Relaxed structures from a DFT study of atomic F adsorbed on fluorinated α-Al2O3(1-102), with 8.2 terminal F and 8.2 bridging F per nm²

They can include metastable forms and reference structures, such as a clean host or a free molecule. Learned potentials proposed many of the starting structures, and made any amorphous part.

A slab (Al60F41O70, net moment 1 μB), relaxed in r2SCAN+rVV10 with the first 60 atoms held:
171
Lattice="10.7983 0 0 0.6738 11.2722 0 0 0 29" pbc="T T F"
F 8.85 0.266 5
F 0.411 1.904 5.001
F 4.666 2.52 5.001
F 7.024 4.159 5.001
F 0.482 4.775 5.001
F 2.84 6.413 5.001
F 7.095 7.029 5
F 9.453 8.667 5.001
F 2.911 9.284 5.001
F 5.269 10.922 5.001
F 1.98 0.335 6.452
F 6.678 0.714 6.452
F 8.594 2.59 6.452
F 2.493 2.968 6.452
F 4.409 4.844 6.452
F 9.107 5.222 6.452
F 11.023 7.099 6.452
F 4.922 7.477 6.452
F 6.838 9.353 6.452
F 0.738 9.731 6.452
Al 8.525 0.551 6.565
Al 0.829 1.789 6.566
Al 4.34 2.805 6.566
Al 7.442 4.043 6.566
Al 10.954 5.06 6.566
Al 3.258 6.297 6.566
Al 6.769 7.314 6.565
Al 9.871 8.552 6.565
Al 2.585 9.569 6.565
Al 5.686 10.806 6.566
O 10.213 0.896 7.395
O 4.372 1.134 7.395
O 6.029 3.15 7.395
O 10.986 3.389 7.395
O 1.844 5.405 7.395
O 6.801 5.643 7.395
O 8.458 7.659 7.395
O 2.617 7.898 7.395
O 4.273 9.914 7.395
O 9.231 10.152 7.395
Al 2.865 0.33 8.176
Al 6.187 1.45 8.176
Al 9.479 2.585 8.176
Al 2.002 3.704 8.176
Al 5.295 4.839 8.176
Al 8.616 5.959 8.176
Al 1.11 7.094 8.176
Al 4.431 8.213 8.176
Al 7.724 9.348 8.176
Al 11.045 10.468 8.176
O 8.004 1.367 8.489
O 1.796 1.802 8.488
O 3.819 3.622 8.489
O 8.411 4.057 8.489
O 10.433 5.876 8.489
O 4.226 6.311 8.489
O 6.248 8.13 8.489
O 10.84 8.565 8.489
O 2.063 10.385 8.489
O 6.655 10.82 8.489
O 10.095 2.154 9.84
O 1.307 3.986 9.849
O 7.917 6.237 9.849
O 8.335 8.923 9.848
O 10.35 10.738 9.846
O 5.487 1.726 9.856
O 5.904 4.414 9.857
O 1.729 6.669 9.851
O 3.74 8.488 9.856
O 4.153 11.177 9.856
Al 8.586 0.926 10.193
Al 1.103 2.043 10.193
Al 4.41 3.187 10.196
Al 7.72 4.304 10.194
Al 11.012 5.444 10.188
Al 3.545 6.553 10.195
Al 6.836 7.693 10.191
Al 10.15 8.81 10.185
Al 2.655 9.949 10.191
Al 5.97 11.08 10.195
O 7.093 0.096 10.927
O 1.236 0.343 10.924
O 2.915 2.346 10.915
O 7.829 2.591 10.877
O 9.528 4.601 10.886
O 3.659 4.854 10.922
O 5.346 6.856 10.924
O 10.275 7.111 10.911
O 1.164 9.111 10.909
O 6.089 9.368 10.914
Al 3.039 0.649 11.646
Al 9.641 2.896 11.606
Al 2.142 4.018 11.608
Al 8.773 6.26 11.632
Al 1.291 7.409 11.622
Al 4.604 8.526 11.635
Al 7.895 9.661 11.625
Al 11.205 10.781 11.626
Al 6.372 1.774 11.663
Al 5.487 5.151 11.652
O 9.442 0.952 11.948
O 4.86 0.544 11.994
O 0.659 2.79 11.964
O 5.263 3.227 11.995
O 7.292 5.045 11.998
O 1.091 5.493 11.976
O 3.1 7.304 11.992
O 7.699 7.736 11.97
O 9.71 9.54 11.963
O 3.523 9.987 11.978
O 8.919 3.12 13.234
O 2.723 3.56 13.294
O 9.397 5.833 13.297
O 0.611 7.662 13.347
O 5.189 8.106 13.348
O 7.217 9.907 13.335
O 1.017 10.29 13.325
O 2.354 0.887 13.367
O 6.963 1.351 13.402
O 4.772 5.402 13.359
Al 0.376 5.8 13.638
Al 7.014 8.008 13.643
Al 10.288 9.091 13.625
Al 2.843 10.245 13.645
Al 5.474 0.097 13.656
Al 8.861 1.34 13.674
Al 1.186 2.335 13.682
Al 4.568 3.524 13.668
Al 8.005 4.573 13.703
Al 3.717 6.882 13.669
O 10.6 1.427 14.326
O 0.757 4.092 14.331
O 4.716 1.818 14.424
O 6.393 3.827 14.449
O 7.144 6.366 14.433
O 8.823 8.311 14.448
O 4.629 10.579 14.438
O 9.589 10.798 14.401
O 2.233 6.09 14.505
O 2.983 8.568 14.455
Al 11.31 11.092 15.066
Al 3.3 0.934 15.214
Al 6.41 2.138 15.204
Al 5.799 5.443 15.237
Al 8.175 9.917 15.235
Al 8.813 6.602 15.335
Al 1.566 7.684 15.274
Al 4.682 8.914 15.27
F 6.311 0.08 15.371
F 2.156 2.381 15.389
F 4.034 4.219 15.394
Al 2.239 4.45 15.421
F 8.717 4.782 15.386
F 10.703 6.487 15.372
F 4.616 6.884 15.388
F 6.532 8.785 15.398
F 11.213 9.166 15.406
F 2.292 10.967 15.404
F 8.272 1.857 15.554
F 10.201 0.368 16.694
F 10.401 3.069 16.735
F 3.667 0.795 16.797
F 6.119 2.395 16.791
F 6.129 5.307 16.826
F 4.346 9.181 16.839
F 8.676 10.005 16.794
F 8.532 7.115 16.859
F 1.924 7.593 16.859
F 1.858 4.696 16.976
Al 9.348 1.867 17.094
F 8.466 1.699 18.432

A slab (Al60F41O70, net moment 1 μB), relaxed in r2SCAN+rVV10 with the first 60 atoms held:
171
Lattice="10.7983 0 0 0.6738 11.2722 0 0 0 29" pbc="T T F"
F 8.85 0.266 5
F 0.411 1.904 5.001
F 4.666 2.52 5.001
F 7.024 4.159 5.001
F 0.482 4.775 5.001
F 2.84 6.413 5.001
F 7.095 7.029 5
F 9.453 8.667 5.001
F 2.911 9.284 5.001
F 5.269 10.922 5.001
F 1.98 0.335 6.452
F 6.678 0.714 6.452
F 8.594 2.59 6.452
F 2.493 2.968 6.452
F 4.409 4.844 6.452
F 9.107 5.222 6.452
F 11.023 7.099 6.452
F 4.922 7.477 6.452
F 6.838 9.353 6.452
F 0.738 9.731 6.452
Al 8.525 0.551 6.565
Al 0.829 1.789 6.566
Al 4.34 2.805 6.566
Al 7.442 4.043 6.566
Al 10.954 5.06 6.566
Al 3.258 6.297 6.566
Al 6.769 7.314 6.565
Al 9.871 8.552 6.565
Al 2.585 9.569 6.565
Al 5.686 10.806 6.566
O 10.213 0.896 7.395
O 4.372 1.134 7.395
O 6.029 3.15 7.395
O 10.986 3.389 7.395
O 1.844 5.405 7.395
O 6.801 5.643 7.395
O 8.458 7.659 7.395
O 2.617 7.898 7.395
O 4.273 9.914 7.395
O 9.231 10.152 7.395
Al 2.865 0.33 8.176
Al 6.187 1.45 8.176
Al 9.479 2.585 8.176
Al 2.002 3.704 8.176
Al 5.295 4.839 8.176
Al 8.616 5.959 8.176
Al 1.11 7.094 8.176
Al 4.431 8.213 8.176
Al 7.724 9.348 8.176
Al 11.045 10.468 8.176
O 8.004 1.367 8.489
O 1.796 1.802 8.488
O 3.819 3.622 8.489
O 8.411 4.057 8.489
O 10.433 5.876 8.489
O 4.226 6.311 8.489
O 6.248 8.13 8.489
O 10.84 8.565 8.489
O 2.063 10.385 8.489
O 6.655 10.82 8.489
O 10.1 2.156 9.836
O 1.312 3.989 9.849
O 8.335 8.92 9.848
O 10.351 10.738 9.844
O 5.483 1.727 9.857
O 5.902 4.413 9.861
O 7.913 6.235 9.85
O 1.731 6.669 9.852
O 3.741 8.486 9.858
O 4.151 11.174 9.854
Al 8.586 0.922 10.192
Al 1.107 2.045 10.192
Al 4.407 3.19 10.198
Al 7.719 4.304 10.193
Al 11.016 5.448 10.188
Al 3.546 6.553 10.197
Al 6.833 7.691 10.193
Al 10.152 8.812 10.187
Al 2.654 9.948 10.191
Al 5.967 11.075 10.193
O 7.088 0.09 10.917
O 1.238 0.345 10.923
O 2.917 2.346 10.916
O 7.827 2.591 10.864
O 9.53 4.606 10.879
O 3.662 4.855 10.931
O 5.345 6.854 10.931
O 10.277 7.112 10.912
O 1.166 9.11 10.905
O 6.086 9.366 10.918
Al 3.033 0.645 11.646
Al 6.368 1.775 11.646
Al 9.648 2.9 11.589
Al 2.145 4.018 11.614
Al 8.774 6.261 11.63
Al 1.291 7.414 11.627
Al 4.599 8.528 11.64
Al 7.9 9.658 11.623
Al 11.208 10.782 11.631
Al 5.489 5.148 11.661
O 9.445 0.954 11.938
O 4.845 0.544 11.99
O 0.666 2.791 11.959
O 5.263 3.227 12.008
O 7.291 5.043 12.008
O 1.094 5.497 11.979
O 3.102 7.303 11.999
O 7.696 7.733 11.97
O 9.711 9.54 11.963
O 3.518 9.987 11.985
O 8.923 3.128 13.201
O 2.734 3.562 13.303
O 9.399 5.841 13.292
O 7.213 9.9 13.335
O 1.016 10.293 13.316
O 2.364 0.893 13.374
O 6.938 1.337 13.352
O 4.787 5.397 13.387
O 0.616 7.671 13.36
O 5.186 8.103 13.354
Al 5.465 0.095 13.638
Al 0.373 5.806 13.637
Al 7.014 7.998 13.642
Al 10.312 9.129 13.637
Al 8.874 1.349 13.658
Al 1.19 2.332 13.676
Al 4.575 3.517 13.687
Al 8.027 4.57 13.711
Al 3.717 6.884 13.677
Al 2.81 10.258 13.652
O 10.615 1.431 14.321
O 0.746 4.091 14.315
O 7.147 6.361 14.447
O 8.83 8.311 14.446
O 4.616 10.591 14.447
O 9.593 10.786 14.392
O 4.744 1.836 14.49
O 6.404 3.804 14.503
O 2.235 6.094 14.507
O 2.98 8.579 14.465
Al 3.293 0.933 15.23
Al 6.485 2.095 15.172
Al 5.8 5.45 15.238
Al 8.166 9.909 15.192
Al 11.236 11.176 15.212
F 6.295 0.082 15.34
F 8.286 1.825 15.332
Al 8.822 6.608 15.342
Al 1.557 7.698 15.273
Al 4.676 8.923 15.27
F 2.151 2.375 15.392
F 4.016 4.215 15.416
Al 2.228 4.452 15.395
F 8.747 4.792 15.379
F 10.704 6.499 15.378
F 4.623 6.888 15.405
F 6.526 8.785 15.393
F 11.217 9.19 15.435
F 2.252 11.013 15.454
F 9.928 0.48 16.736
F 3.756 0.862 16.799
F 6.078 5.202 16.828
F 4.346 9.212 16.838
F 8.591 10.076 16.772
F 6.724 2.047 16.913
F 1.726 4.618 16.928
F 8.498 7.136 16.854
F 1.939 7.567 16.852
F 9.318 3.011 17.429
Al 8.533 1.575 17.456
F 8.168 0.759 18.81

A slab (Al60F41O70, net moment 1 μB), relaxed in r2SCAN+rVV10 with the first 60 atoms held:
171
Lattice="10.7983 0 0 0.6738 11.2722 0 0 0 29" pbc="T T F"
F 8.85 0.266 5
F 0.411 1.904 5.001
F 4.666 2.52 5.001
F 7.024 4.159 5.001
F 0.482 4.775 5.001
F 2.84 6.413 5.001
F 7.095 7.029 5
F 9.453 8.667 5.001
F 2.911 9.284 5.001
F 5.269 10.922 5.001
F 1.98 0.335 6.452
F 6.678 0.714 6.452
F 8.594 2.59 6.452
F 2.493 2.968 6.452
F 4.409 4.844 6.452
F 9.107 5.222 6.452
F 11.023 7.099 6.452
F 4.922 7.477 6.452
F 6.838 9.353 6.452
F 0.738 9.731 6.452
Al 8.525 0.551 6.565
Al 0.829 1.789 6.566
Al 4.34 2.805 6.566
Al 7.442 4.043 6.566
Al 10.954 5.06 6.566
Al 3.258 6.297 6.566
Al 6.769 7.314 6.565
Al 9.871 8.552 6.565
Al 2.585 9.569 6.565
Al 5.686 10.806 6.566
O 10.213 0.896 7.395
O 4.372 1.134 7.395
O 6.029 3.15 7.395
O 10.986 3.389 7.395
O 1.844 5.405 7.395
O 6.801 5.643 7.395
O 8.458 7.659 7.395
O 2.617 7.898 7.395
O 4.273 9.914 7.395
O 9.231 10.152 7.395
Al 2.865 0.33 8.176
Al 6.187 1.45 8.176
Al 9.479 2.585 8.176
Al 2.002 3.704 8.176
Al 5.295 4.839 8.176
Al 8.616 5.959 8.176
Al 1.11 7.094 8.176
Al 4.431 8.213 8.176
Al 7.724 9.348 8.176
Al 11.045 10.468 8.176
O 8.004 1.367 8.489
O 1.796 1.802 8.488
O 3.819 3.622 8.489
O 8.411 4.057 8.489
O 10.433 5.876 8.489
O 4.226 6.311 8.489
O 6.248 8.13 8.489
O 10.84 8.565 8.489
O 2.063 10.385 8.489
O 6.655 10.82 8.489
O 10.095 2.154 9.84
O 1.307 3.986 9.849
O 7.917 6.237 9.849
O 8.335 8.923 9.847
O 10.35 10.738 9.846
O 5.487 1.726 9.856
O 5.904 4.414 9.857
O 1.729 6.669 9.851
O 3.74 8.488 9.855
O 4.152 11.177 9.856
Al 8.586 0.926 10.193
Al 1.103 2.043 10.193
Al 4.41 3.187 10.196
Al 7.72 4.304 10.194
Al 11.012 5.444 10.188
Al 3.545 6.553 10.195
Al 6.836 7.693 10.191
Al 10.15 8.81 10.185
Al 2.655 9.949 10.191
Al 5.97 11.08 10.195
O 7.094 0.096 10.927
O 1.235 0.343 10.924
O 2.915 2.346 10.915
O 7.829 2.592 10.877
O 9.528 4.601 10.886
O 3.659 4.854 10.921
O 5.346 6.856 10.924
O 10.275 7.111 10.911
O 1.164 9.111 10.909
O 6.089 9.368 10.914
Al 3.039 0.649 11.646
Al 9.641 2.897 11.607
Al 2.142 4.018 11.608
Al 8.772 6.26 11.632
Al 1.291 7.409 11.622
Al 4.604 8.526 11.634
Al 7.895 9.661 11.625
Al 11.205 10.782 11.626
Al 6.372 1.774 11.663
Al 5.487 5.151 11.651
O 9.442 0.952 11.948
O 4.86 0.545 11.993
O 0.659 2.791 11.964
O 5.263 3.226 11.995
O 7.292 5.045 11.998
O 1.091 5.493 11.976
O 3.1 7.304 11.991
O 7.699 7.736 11.97
O 9.71 9.54 11.963
O 3.523 9.986 11.977
O 8.918 3.12 13.234
O 2.723 3.561 13.295
O 9.396 5.833 13.297
O 0.611 7.662 13.347
O 5.189 8.105 13.348
O 7.216 9.907 13.335
O 1.017 10.29 13.325
O 2.354 0.887 13.366
O 6.963 1.351 13.401
O 4.772 5.402 13.358
Al 0.376 5.8 13.638
Al 7.014 8.008 13.643
Al 10.288 9.092 13.625
Al 2.843 10.245 13.645
Al 5.474 0.097 13.656
Al 8.861 1.341 13.674
Al 1.186 2.335 13.682
Al 4.569 3.524 13.667
Al 8.005 4.573 13.703
Al 3.717 6.882 13.668
O 10.6 1.427 14.326
O 0.756 4.093 14.331
O 4.716 1.818 14.424
O 6.394 3.827 14.449
O 7.144 6.365 14.433
O 8.823 8.31 14.448
O 4.628 10.579 14.437
O 9.589 10.798 14.401
O 2.233 6.09 14.504
O 2.983 8.567 14.454
Al 11.31 11.092 15.065
Al 3.3 0.934 15.214
Al 6.41 2.138 15.204
Al 5.799 5.443 15.238
Al 8.175 9.917 15.234
Al 8.812 6.602 15.335
Al 1.566 7.684 15.273
Al 4.682 8.913 15.269
F 6.311 0.08 15.37
F 2.156 2.381 15.388
F 4.036 4.22 15.393
Al 2.239 4.45 15.419
F 8.717 4.782 15.386
F 10.703 6.486 15.371
F 4.616 6.883 15.387
F 6.532 8.785 15.398
F 11.213 9.166 15.406
F 2.293 10.967 15.403
F 8.272 1.856 15.554
F 10.201 0.366 16.694
F 10.397 3.067 16.739
F 3.666 0.795 16.797
F 6.119 2.395 16.791
F 6.13 5.308 16.827
F 4.345 9.181 16.838
F 8.675 10.006 16.794
F 8.532 7.115 16.859
F 1.924 7.592 16.859
F 1.858 4.692 16.973
Al 9.346 1.863 17.097
F 8.462 1.689 18.433

A slab (Al60F41O70, net moment 1 μB), relaxed in r2SCAN+rVV10 with the first 60 atoms held:
171
Lattice="10.7983 0 0 0.6738 11.2722 0 0 0 29" pbc="T T F"
F 8.85 0.266 5
F 0.411 1.904 5.001
F 4.666 2.52 5.001
F 7.024 4.159 5.001
F 0.482 4.775 5.001
F 2.84 6.413 5.001
F 7.095 7.029 5
F 9.453 8.667 5.001
F 2.911 9.284 5.001
F 5.269 10.922 5.001
F 1.98 0.335 6.452
F 6.678 0.714 6.452
F 8.594 2.59 6.452
F 2.493 2.968 6.452
F 4.409 4.844 6.452
F 9.107 5.222 6.452
F 11.023 7.099 6.452
F 4.922 7.477 6.452
F 6.838 9.353 6.452
F 0.738 9.731 6.452
Al 8.525 0.551 6.565
Al 0.829 1.789 6.566
Al 4.34 2.805 6.566
Al 7.442 4.043 6.566
Al 10.954 5.06 6.566
Al 3.258 6.297 6.566
Al 6.769 7.314 6.565
Al 9.871 8.552 6.565
Al 2.585 9.569 6.565
Al 5.686 10.806 6.566
O 10.213 0.896 7.395
O 4.372 1.134 7.395
O 6.029 3.15 7.395
O 10.986 3.389 7.395
O 1.844 5.405 7.395
O 6.801 5.643 7.395
O 8.458 7.659 7.395
O 2.617 7.898 7.395
O 4.273 9.914 7.395
O 9.231 10.152 7.395
Al 2.865 0.33 8.176
Al 6.187 1.45 8.176
Al 9.479 2.585 8.176
Al 2.002 3.704 8.176
Al 5.295 4.839 8.176
Al 8.616 5.959 8.176
Al 1.11 7.094 8.176
Al 4.431 8.213 8.176
Al 7.724 9.348 8.176
Al 11.045 10.468 8.176
O 8.004 1.367 8.489
O 1.796 1.802 8.488
O 3.819 3.622 8.489
O 8.411 4.057 8.489
O 10.433 5.876 8.489
O 4.226 6.311 8.489
O 6.248 8.13 8.489
O 10.84 8.565 8.489
O 2.063 10.385 8.489
O 6.655 10.82 8.489
O 10.096 2.151 9.847
O 10.349 10.741 9.85
O 5.487 1.725 9.85
O 1.31 3.983 9.851
O 5.908 4.411 9.852
O 7.914 6.239 9.853
O 1.729 6.667 9.851
O 3.743 8.491 9.853
O 8.334 8.92 9.855
O 4.15 11.173 9.852
Al 8.591 0.93 10.191
Al 1.11 2.058 10.193
Al 4.4 3.186 10.194
Al 7.723 4.302 10.194
Al 11.014 5.437 10.193
Al 3.543 6.56 10.194
Al 6.834 7.693 10.193
Al 10.155 8.808 10.189
Al 2.651 9.943 10.191
Al 5.964 11.071 10.19
O 7.096 0.093 10.917
O 1.232 0.348 10.916
O 2.911 2.35 10.917
O 7.838 2.592 10.897
O 9.522 4.587 10.867
O 3.662 4.856 10.914
O 5.35 6.86 10.917
O 10.27 7.107 10.893
O 1.161 9.112 10.917
O 6.094 9.368 10.926
Al 3.027 0.646 11.631
Al 6.355 1.77 11.628
Al 9.649 2.908 11.621
Al 2.16 4.038 11.64
Al 5.483 5.149 11.631
Al 8.78 6.258 11.626
Al 1.285 7.389 11.628
Al 4.604 8.525 11.644
Al 7.897 9.659 11.628
Al 11.21 10.787 11.627
O 4.842 0.539 11.972
O 9.453 0.964 11.97
O 0.667 2.799 11.978
O 5.265 3.216 11.978
O 7.276 5.043 11.996
O 1.074 5.483 11.988
O 3.106 7.304 11.979
O 7.708 7.742 12.003
O 9.71 9.559 11.976
O 3.513 9.986 11.981
O 9.365 5.781 13.243
O 2.344 0.899 13.343
O 6.922 1.325 13.346
O 8.941 3.125 13.288
O 2.756 3.594 13.344
O 4.77 5.4 13.317
O 0.593 7.658 13.3
O 5.204 8.099 13.352
O 7.225 9.939 13.357
O 1.001 10.355 13.351
Al 5.432 0.14 13.64
Al 8.755 1.297 13.634
Al 1.279 2.384 13.65
Al 4.581 3.5 13.648
Al 10.356 9.103 13.619
Al 7.982 4.654 13.721
Al 11.088 5.803 13.677
Al 3.715 6.87 13.653
Al 7.056 7.981 13.691
Al 2.821 10.261 13.652
O 10.583 1.592 14.446
O 4.728 1.793 14.445
O 2.212 6.085 14.445
O 6.971 6.249 14.374
O 2.98 8.568 14.441
O 4.631 10.587 14.435
O 9.6 10.866 14.415
O 6.361 3.816 14.472
O 0.532 4.086 14.462
O 8.871 8.384 14.487
Al 8.149 10.012 15.066
Al 2.211 4.423 15.248
Al 4.673 8.898 15.236
Al 11.287 11.198 15.217
Al 3.305 0.915 15.267
Al 6.43 2.162 15.262
Al 9.961 3.175 15.335
Al 1.606 7.631 15.325
F 6.524 8.744 15.349
F 6.366 0.09 15.431
F 8.258 1.941 15.372
F 2.165 2.373 15.377
F 4.066 4.24 15.384
F 8.743 4.444 15.374
Al 5.687 5.335 15.395
F 10.738 6.645 15.419
F 4.59 6.846 15.388
F 11.212 9.097 15.383
F 2.318 11.013 15.389
F 7.98 6.701 16.298
Al 9.288 7.758 16.302
F 8.604 9.444 16.645
F 10.177 0.051 16.785
F 3.713 0.795 16.835
F 6.103 2.383 16.84
F 1.908 4.71 16.821
F 4.446 9.203 16.818
F 10.418 2.933 16.876
F 2.154 7.611 16.853
F 5.992 5.224 16.983
F 10.22 7.692 17.638

A slab (Al60F40O70), relaxed in r2SCAN+rVV10 with the first 60 atoms held:
170
Lattice="10.7983 0 0 0.6738 11.2722 0 0 0 29" pbc="T T F"
F 8.85 0.266 5
F 0.411 1.904 5.001
F 4.666 2.52 5.001
F 7.024 4.159 5.001
F 0.482 4.775 5.001
F 2.84 6.413 5.001
F 7.095 7.029 5
F 9.453 8.667 5.001
F 2.911 9.284 5.001
F 5.269 10.922 5.001
F 1.98 0.335 6.452
F 6.678 0.714 6.452
F 8.594 2.59 6.452
F 2.493 2.968 6.452
F 4.409 4.844 6.452
F 9.107 5.222 6.452
F 11.023 7.099 6.452
F 4.922 7.477 6.452
F 6.838 9.353 6.452
F 0.738 9.731 6.452
Al 8.525 0.551 6.565
Al 0.829 1.789 6.566
Al 4.34 2.805 6.566
Al 7.442 4.043 6.566
Al 10.954 5.06 6.566
Al 3.258 6.297 6.566
Al 6.769 7.314 6.565
Al 9.871 8.552 6.565
Al 2.585 9.569 6.565
Al 5.686 10.806 6.566
O 10.213 0.896 7.395
O 4.372 1.134 7.395
O 6.029 3.15 7.395
O 10.986 3.389 7.395
O 1.844 5.405 7.395
O 6.801 5.643 7.395
O 8.458 7.659 7.395
O 2.617 7.898 7.395
O 4.273 9.914 7.395
O 9.231 10.152 7.395
Al 2.865 0.33 8.176
Al 6.187 1.45 8.176
Al 9.479 2.585 8.176
Al 2.002 3.704 8.176
Al 5.295 4.839 8.176
Al 8.616 5.959 8.176
Al 1.11 7.094 8.176
Al 4.431 8.213 8.176
Al 7.724 9.348 8.176
Al 11.045 10.468 8.176
O 8.004 1.367 8.489
O 1.796 1.802 8.488
O 3.819 3.622 8.489
O 8.411 4.057 8.489
O 10.433 5.876 8.489
O 4.226 6.311 8.489
O 6.248 8.13 8.489
O 10.84 8.565 8.489
O 2.063 10.385 8.489
O 6.655 10.82 8.489
O 10.099 2.159 9.839
O 1.316 3.987 9.848
O 7.916 6.236 9.85
O 8.337 8.922 9.848
O 10.35 10.737 9.846
O 5.486 1.728 9.854
O 5.908 4.418 9.857
O 1.73 6.671 9.851
O 3.741 8.489 9.856
O 4.147 11.176 9.853
Al 8.59 0.928 10.19
Al 1.11 2.063 10.197
Al 4.405 3.191 10.197
Al 7.722 4.306 10.192
Al 11.027 5.44 10.192
Al 3.541 6.55 10.196
Al 6.833 7.687 10.186
Al 10.158 8.806 10.187
Al 2.653 9.952 10.191
Al 5.957 11.082 10.188
O 7.089 0.098 10.925
O 1.233 0.351 10.926
O 2.917 2.349 10.91
O 7.833 2.593 10.864
O 9.53 4.61 10.889
O 3.671 4.857 10.931
O 5.348 6.86 10.928
O 10.275 7.112 10.917
O 1.164 9.11 10.918
O 6.087 9.371 10.916
Al 6.376 1.782 11.641
Al 9.648 2.908 11.598
Al 8.779 6.255 11.636
Al 1.283 7.396 11.645
Al 4.594 8.529 11.627
Al 7.898 9.657 11.604
Al 11.207 10.786 11.623
Al 3.012 0.668 11.656
Al 2.166 4.014 11.658
Al 5.497 5.15 11.651
O 9.441 0.952 11.938
O 4.84 0.554 11.978
O 0.661 2.806 11.965
O 5.289 3.23 11.997
O 7.297 5.049 12.01
O 1.091 5.494 11.975
O 3.104 7.306 11.991
O 7.699 7.731 11.967
O 9.706 9.542 11.967
O 3.515 9.991 11.976
O 8.898 3.12 13.214
O 2.79 3.572 13.315
O 9.377 5.855 13.321
O 7.205 9.897 13.319
O 1.004 10.298 13.332
O 2.345 0.902 13.386
O 6.951 1.338 13.381
O 4.814 5.414 13.373
O 0.606 7.654 13.367
O 5.184 8.113 13.356
Al 5.423 0.084 13.606
Al 8.885 1.355 13.649
Al 4.547 3.52 13.649
Al 6.995 7.967 13.618
Al 10.31 9.092 13.621
Al 2.823 10.258 13.637
Al 1.124 2.466 13.731
Al 8.024 4.574 13.723
Al 0.364 5.7 13.663
Al 3.713 6.878 13.664
O 10.596 1.429 14.317
O 0.64 4.111 14.4
O 4.604 10.58 14.42
O 9.561 10.793 14.401
O 4.736 1.83 14.454
O 6.425 3.799 14.51
O 2.25 6.112 14.479
O 7.134 6.364 14.462
O 8.819 8.333 14.453
O 2.973 8.586 14.454
Al 6.439 2.098 15.11
Al 8.105 9.916 15.084
Al 11.293 11.13 15.088
Al 3.258 0.951 15.174
Al 5.757 5.43 15.23
Al 1.542 7.668 15.239
F 6.231 0.033 15.281
Al 2.194 4.426 15.268
Al 8.825 6.611 15.33
Al 4.658 8.915 15.253
F 8.308 1.806 15.448
F 2.138 2.374 15.405
F 4.074 4.241 15.381
F 8.721 4.803 15.428
F 10.693 6.543 15.404
F 4.627 6.909 15.406
F 6.558 8.816 15.409
F 11.186 9.195 15.413
F 2.266 10.997 15.45
F 9.965 0.362 16.674
F 3.763 0.84 16.736
F 6.125 5.219 16.816
F 8.521 7.253 16.82
F 1.918 7.654 16.831
F 4.411 9.217 16.837
F 8.463 10.484 16.778
F 6.619 1.778 16.869
F 1.935 4.656 16.868
Al 8.274 0.902 17.147
F 8.551 1.386 18.665
